Relaxed crystal structures

Sc5HfN6 (C2/m), relaxed in r2SCAN:
{"group": "C2/m", "cell": {"a": 10.06, "b": 4.495, "c": 6.364, "beta": 108.45}, "sites": [["Sc", "2a", 0, 0, 0], ["Sc", "4i", 0.3323, 0, 0.1639], ["Sc", "4i", 0.3338, 0, 0.6691], ["Hf", "2c", 0, 0, 0.5], ["N", "2d", 0, 0.5, 0.5], ["N", "2b", 0, 0.5, 0], ["N", "4i", 0.1641, 0, 0.3354], ["N", "4i", 0.165, 0, 0.8293]]}
